Relaxed surfaces of Co5Ga6 (Immm)

Miller indices refer to the conventional cell with roughly a = 4.1 Å, b = 5.6 Å, c = 12.2 Å. A slab's termination, or an adsorbate's site, needn't be the most stable one. Unless it was free, the lattice is the bulk crystal's, which may come from another functional.

A (001) slab (20 Co and 24 Ga atoms), relaxed in r2SCAN:
44
Lattice="5.5943 0 0 0 8.0779 0 0 0 24.2165" pbc="T T F"
Ga 1.395 2.044 6.942
Ga 4.2 2.044 6.942
Ga 1.395 6.083 6.942
Ga 4.2 6.083 6.942
Co 0 0.039 7.044
Co 0 4.078 7.044
Co 2.797 0.014 7.193
Co 2.797 4.053 7.193
Ga 1.309 0.054 9.085
Ga 4.285 0.054 9.085
Co 2.797 2.066 9.112
Ga 1.309 4.093 9.085
Ga 4.285 4.093 9.085
Co 2.797 6.105 9.112
Co 2.797 0.091 11.051
Ga 1.361 2.092 11.051
Ga 4.233 2.092 11.051
Co 2.797 4.13 11.051
Ga 1.361 6.131 11.051
Ga 4.233 6.131 11.051
Co 0 0.059 11.159
Co 0 4.098 11.159
Co 2.797 2.14 13.058
Co 2.797 6.179 13.058
Ga 1.436 0.106 13.166
Ga 4.158 0.106 13.166
Co 0 2.108 13.165
Ga 1.436 4.145 13.166
Ga 4.158 4.145 13.166
Co 0 6.147 13.165
Co 0 0.133 15.104
Ga 1.488 2.145 15.131
Ga 4.106 2.145 15.131
Co 0 4.172 15.104
Ga 1.488 6.184 15.131
Ga 4.106 6.184 15.131
Co 0 2.184 17.024
Co 0 6.223 17.024
Co 2.797 2.159 17.173
Co 2.797 6.198 17.173
Ga 1.402 0.155 17.274
Ga 4.192 0.155 17.274
Ga 1.402 4.194 17.274
Ga 4.192 4.194 17.274

A (123) slab (30 Co and 36 Ga atoms), relaxed in r2SCAN:
66
Lattice="6.9702 0 0 -0.1646 9.8245 0 0 0 24.0956" pbc="T T F"
Ga 2.375 0.796 6.868
Ga 4.53 9.02 6.919
Co 0.047 0.101 7.04
Ga -0.004 2.531 6.977
Ga 4.611 4.111 6.99
Ga 2.165 5.678 6.955
Ga 6.762 7.427 7.037
Co 2.315 3.229 7.105
Co 4.442 6.552 7.068
Co 2.145 8.124 7.136
Co 4.694 1.666 7.186
Ga 5.767 5.803 8.933
Co 3.453 0.019 9.028
Ga 1.093 4.154 8.955
Ga 5.81 0.786 9.112
Co 1.131 1.665 9.117
Ga 3.475 2.473 9.115
Co 5.78 3.318 9.066
Co 3.453 4.944 9.136
Co 1.112 6.602 9.095
Ga 3.458 7.413 9.07
Ga 0.935 9.05 9.052
Co 2.24 3.324 11.028
Co 6.87 4.958 10.989
Co 4.57 6.605 11.048
Ga 6.837 7.451 10.98
Ga 4.554 9.111 11.002
Co 0.072 0.057 11.117
Ga 2.399 0.897 11.065
Ga 6.897 2.483 11.064
Ga 4.573 4.098 11.112
Ga 2.278 5.764 11.1
Co 2.246 8.259 11.073
Co 3.511 0.074 13.048
Ga 5.803 0.915 12.996
Ga 3.508 2.58 12.984
Ga 1.184 4.196 13.032
Ga 5.681 5.782 13.031
Co 1.039 6.622 12.978
Co 5.67 8.244 13.023
Co 1.211 1.721 13.107
Co 5.84 3.355 13.068
Ga 3.362 7.393 13.094
Ga 1.08 9.053 13.115
Co -0.001 0.077 15
Co 4.628 1.735 14.959
Co 2.301 3.361 15.03
Ga 4.606 4.206 14.981
Co -0.02 5.014 14.979
Ga 2.271 5.893 14.983
Ga 0.011 7.453 15.043
Ga 4.458 9.091 15.025
Ga 0.018 2.525 15.141
Co 4.628 6.66 15.068
Ga 2.314 0.876 15.163
Co 3.387 5.013 16.909
Co 3.639 0.128 17.028
Co 5.766 3.451 16.99
Co 5.771 8.379 16.96
Ga 5.916 1.001 17.14
Ga 3.469 2.568 17.106
Ga 1.114 4.148 17.118
Co 1.064 6.578 17.056
Ga 1.154 9.077 17.058
Ga 5.706 5.883 17.228
Ga 3.386 7.484 17.176

A (011) slab (30 Co and 36 Ga atoms), relaxed in r2SCAN:
66
Lattice="6.9702 0 0 -2.4096 7.7101 0 0 0 28.4327" pbc="T T F"
Ga 2.296 2.808 7.092
Ga 1.091 6.663 7.092
Co 0.102 2.153 7.546
Co -1.103 6.008 7.546
Ga 4.713 1.412 7.787
Ga 3.508 5.267 7.787
Co 2.394 0.731 8.312
Co 1.19 4.586 8.312
Ga 0.066 0.013 8.584
Ga -1.138 3.868 8.584
Co 3.566 3.17 9.093
Co 2.361 7.025 9.093
Ga 1.29 2.474 9.683
Ga 0.085 6.329 9.683
Co 5.854 1.733 9.992
Co 4.65 5.588 9.992
Ga 3.542 1.048 10.461
Ga 2.337 4.903 10.461
Co 1.193 0.315 10.799
Co -0.012 4.17 10.799
Ga 4.638 3.484 11.258
Ga 3.433 7.339 11.258
Ga 0.158 2.117 12.1
Ga -1.047 5.972 12.1
Co 4.805 1.43 12.548
Co 3.601 5.285 12.548
Ga 2.474 0.711 12.872
Ga 1.269 4.566 12.872
Co 0.167 0.017 13.391
Co -1.038 3.872 13.391
Ga 3.557 3.148 13.73
Ga 2.352 7.003 13.73
Co 1.275 2.452 14.216
Co 0.071 6.307 14.216
Ga 5.964 1.756 14.703
Ga 4.76 5.611 14.703
Co 3.588 1.031 15.042
Co 2.384 4.886 15.042
Ga 1.281 0.338 15.561
Ga 0.077 4.193 15.561
Co 4.716 3.474 15.884
Co 3.511 7.329 15.884
Ga 2.393 2.787 16.333
Ga 1.188 6.642 16.333
Ga 4.883 1.42 17.175
Ga 3.678 5.275 17.175
Co 2.563 0.734 17.633
Co 1.358 4.589 17.633
Ga 0.214 0.001 17.972
Ga -0.991 3.856 17.972
Co 3.667 3.171 18.441
Co 2.462 7.026 18.441
Ga 1.261 2.429 18.75
Ga 0.057 6.284 18.75
Co 5.955 1.734 19.34
Co 4.75 5.589 19.34
Ga 3.689 1.036 19.849
Ga 2.484 4.891 19.849
Co 1.361 0.317 20.12
Co 0.156 4.172 20.12
Ga 4.808 3.492 20.646
Ga 3.603 7.347 20.646
Co 2.449 2.751 20.887
Co 1.244 6.606 20.887
Ga 0.255 2.096 21.34
Ga -0.95 5.951 21.34

A (112) slab (40 Co and 48 Ga atoms), relaxed in r2SCAN:
88
Lattice="8.9579 0 0 -0.0549 10.5438 0 0 0 25.1033" pbc="T T F"
Ga 4.475 0.648 7.055
Ga -0.032 5.92 7.055
Co 0.775 3.736 7.292
Co 5.226 9.008 7.292
Ga 1.749 1.483 7.551
Ga 6.201 6.755 7.551
Ga 7.946 2.219 7.823
Ga 3.439 7.491 7.823
Co 7.128 4.562 7.865
Co 2.622 9.834 7.865
Ga 5.369 2.977 8.22
Co 4.434 5.23 8.207
Ga 0.863 8.249 8.22
Co 8.885 10.502 8.207
Co 6.307 0.691 8.71
Co 1.801 5.963 8.71
Ga 2.648 3.689 8.821
Ga 7.099 8.961 8.821
Co 3.667 1.508 9.183
Co 8.119 6.779 9.183
Ga -0.023 4.416 9.474
Ga 4.429 9.688 9.474
Ga 1.766 0.038 9.925
Ga 6.218 5.31 9.925
Co 7.062 3.002 10.136
Co 2.555 8.274 10.136
Ga 8.073 0.782 10.399
Ga 3.567 6.054 10.399
Co 4.4 3.754 10.614
Co 8.852 9.026 10.614
Ga 5.398 1.453 10.895
Ga 0.892 6.725 10.895
Co 1.752 4.453 11.107
Co 6.203 9.725 11.107
Ga 2.611 2.2 11.273
Ga 7.062 7.472 11.273
Co 8.05 5.191 11.633
Co 3.544 10.463 11.633
Ga 8.874 2.876 11.786
Ga 4.368 8.148 11.786
Co 0.916 0.658 12.095
Co 5.367 5.93 12.095
Ga 6.233 3.622 12.32
Ga 1.727 8.893 12.32
Ga 3.513 4.491 12.783
Ga 7.965 9.762 12.783
Co 4.38 2.182 13.008
Co 8.831 7.454 13.008
Ga 0.873 5.236 13.317
Ga 5.324 10.508 13.317
Co 1.697 2.921 13.471
Co 6.148 8.193 13.471
Ga 2.685 0.64 13.831
Ga 7.136 5.912 13.831
Co 7.995 3.659 13.996
Co 3.489 8.931 13.996
Ga 8.855 1.387 14.209
Ga 4.349 6.659 14.209
Co 5.347 4.358 14.489
Co 0.84 9.63 14.489
Ga 6.18 2.058 14.704
Ga 1.674 7.33 14.704
Co 2.685 5.111 14.967
Co 7.137 10.382 14.967
Ga 3.529 2.802 15.179
Ga 7.98 8.074 15.179
Ga 0.812 3.696 15.629
Ga 5.263 8.968 15.629
Co 1.628 1.333 15.92
Co 6.079 6.605 15.92
Ga 7.099 4.423 16.283
Ga 2.593 9.695 16.283
Co 7.946 2.149 16.393
Co 3.44 7.421 16.393
Co 5.313 2.882 16.896
Ga 4.378 5.135 16.883
Co 0.807 8.154 16.896
Ga 8.829 10.407 16.883
Co 2.619 3.55 17.238
Co 7.07 8.822 17.238
Ga 6.308 0.621 17.28
Ga 1.801 5.893 17.28
Ga 3.546 1.357 17.552
Ga 7.998 6.629 17.552
Co 0.014 4.376 17.812
Co 4.466 9.648 17.812
Ga 0.821 2.192 18.048
Ga 5.272 7.464 18.048
